Relaxed surfaces of IrAs2 (P21/c)

Miller indices refer to the conventional cell with roughly a = 6.1 Å, b = 6.1 Å, c = 6.2 Å, beta = 113.2°. A slab's termination, or an adsorbate's site, needn't be the most stable one. Unless it was free, the lattice is the bulk crystal's, which may come from another functional.

A (100) slab with H added as an adsorbate (16 As, 1 H and 8 Ir atoms, net moment 1 μB), relaxed in r2SCAN with the first 14 atoms held:
25
Lattice="6.0965 0 0 0 6.1892 0 0 0 23.8093" pbc="T T F"
As 0.784 0.745 6.062
As 2.264 3.84 6.062
Ir 0.067 2.937 6.649
Ir 2.981 6.031 6.649
As 3.866 2.127 6.812
As 5.279 5.221 6.812
As 0.801 2.273 8.806
As 2.248 5.368 8.806
Ir 3.058 1.46 9.129
Ir 6.086 4.555 9.129
As 5.337 0.656 9.785
As 3.808 3.75 9.785
As 2.289 1.523 11.524
As 0.76 4.617 11.524
Ir 0.004 0.709 12.185
Ir 3.035 3.821 12.175
As 5.298 2.998 12.498
As 3.839 6.096 12.53
As 2.225 3.059 14.446
As 0.777 6.145 14.466
Ir 6.021 2.262 14.632
Ir 3.056 5.291 14.746
As 3.858 1.398 15.217
As 5.303 4.447 15.294
H 2.697 5.221 16.307

A (100) slab with H added as an adsorbate (16 As, 1 H and 8 Ir atoms, net moment 0.9 μB), relaxed in r2SCAN with the first 14 atoms held:
25
Lattice="6.0965 0 0 0 6.1892 0 0 0 23.8093" pbc="T T F"
As 0.784 0.745 6.062
As 2.264 3.84 6.062
Ir 0.067 2.937 6.649
Ir 2.981 6.031 6.649
As 3.866 2.127 6.812
As 5.279 5.221 6.812
As 0.801 2.273 8.806
As 2.248 5.368 8.806
Ir 3.058 1.46 9.129
Ir 6.086 4.555 9.129
As 5.337 0.656 9.785
As 3.808 3.75 9.785
As 2.289 1.523 11.524
As 0.76 4.617 11.524
Ir 0.01 0.716 12.191
Ir 3.04 3.814 12.168
As 5.303 3 12.503
As 3.847 6.082 12.518
As 2.228 3.168 14.439
As 0.815 0.064 14.524
Ir 6.05 2.37 14.659
Ir 3.112 5.426 14.683
As 3.841 1.504 15.294
As 5.303 4.548 15.297
H 3.577 1.696 16.775

A (100) slab with H added as an adsorbate (16 As, 1 H and 8 Ir atoms), relaxed in r2SCAN with the first 14 atoms held:
25
Lattice="6.0965 0 0 0 6.1892 0 0 0 23.8093" pbc="T T F"
As 0.784 0.745 6.062
As 2.264 3.84 6.062
Ir 0.067 2.937 6.649
Ir 2.981 6.031 6.649
As 3.866 2.127 6.812
As 5.279 5.221 6.812
As 0.801 2.273 8.806
As 2.248 5.368 8.806
Ir 3.058 1.46 9.129
Ir 6.086 4.555 9.129
As 5.337 0.656 9.785
As 3.808 3.75 9.785
As 2.289 1.523 11.524
As 0.76 4.617 11.524
Ir 3.058 3.823 12.149
Ir 0.004 0.733 12.195
As 5.326 3.014 12.55
As 3.844 6.098 12.56
H 2.844 2.683 13.351
As 0.792 0.068 14.524
Ir 5.991 2.342 14.736
Ir 3.083 5.441 14.732
As 2.175 3.177 14.932
As 5.28 4.559 15.285
As 3.853 1.419 15.396

A (100) slab (16 As and 8 Ir atoms), relaxed in HSE06+D4 with the first 14 atoms held:
24
Lattice="6.0965 0 0 0 6.1892 0 0 0 23.8093" pbc="T T F"
As 0.784 0.745 6.062
As 2.264 3.84 6.062
Ir 0.067 2.937 6.649
Ir 2.981 6.031 6.649
As 3.866 2.127 6.812
As 5.279 5.221 6.812
As 0.801 2.273 8.806
As 2.248 5.368 8.806
Ir 3.058 1.46 9.129
Ir 6.086 4.555 9.129
As 5.337 0.656 9.785
As 3.808 3.75 9.785
As 2.289 1.523 11.524
As 0.76 4.617 11.524
Ir 0.012 0.717 12.148
Ir 3.036 3.812 12.148
As 5.294 2.997 12.435
As 3.85 6.091 12.435
As 2.227 3.087 14.404
As 0.821 6.181 14.404
Ir 6.031 2.267 14.564
Ir 3.114 5.361 14.564
As 3.84 1.358 15.105
As 5.304 4.453 15.105

A (100) slab with H added as an adsorbate (16 As, 1 H and 8 Ir atoms, net moment 1 μB), relaxed in HSE06+D4 with the first 14 atoms held:
25
Lattice="6.0965 0 0 0 6.1892 0 0 0 23.8093" pbc="T T F"
As 0.784 0.745 6.062
As 2.264 3.84 6.062
Ir 0.067 2.937 6.649
Ir 2.981 6.031 6.649
As 3.866 2.127 6.812
As 5.279 5.221 6.812
As 0.801 2.273 8.806
As 2.248 5.368 8.806
Ir 3.058 1.46 9.129
Ir 6.086 4.555 9.129
As 5.337 0.656 9.785
As 3.808 3.75 9.785
As 2.289 1.523 11.524
As 0.76 4.617 11.524
Ir 0.007 0.711 12.147
Ir 3.034 3.816 12.134
As 5.296 2.993 12.431
As 3.843 6.088 12.455
As 2.226 3.028 14.363
As 0.793 6.12 14.389
Ir 6.032 2.223 14.55
Ir 3.065 5.258 14.643
As 3.866 1.358 15.079
As 5.305 4.408 15.139
H 2.735 5.195 16.207
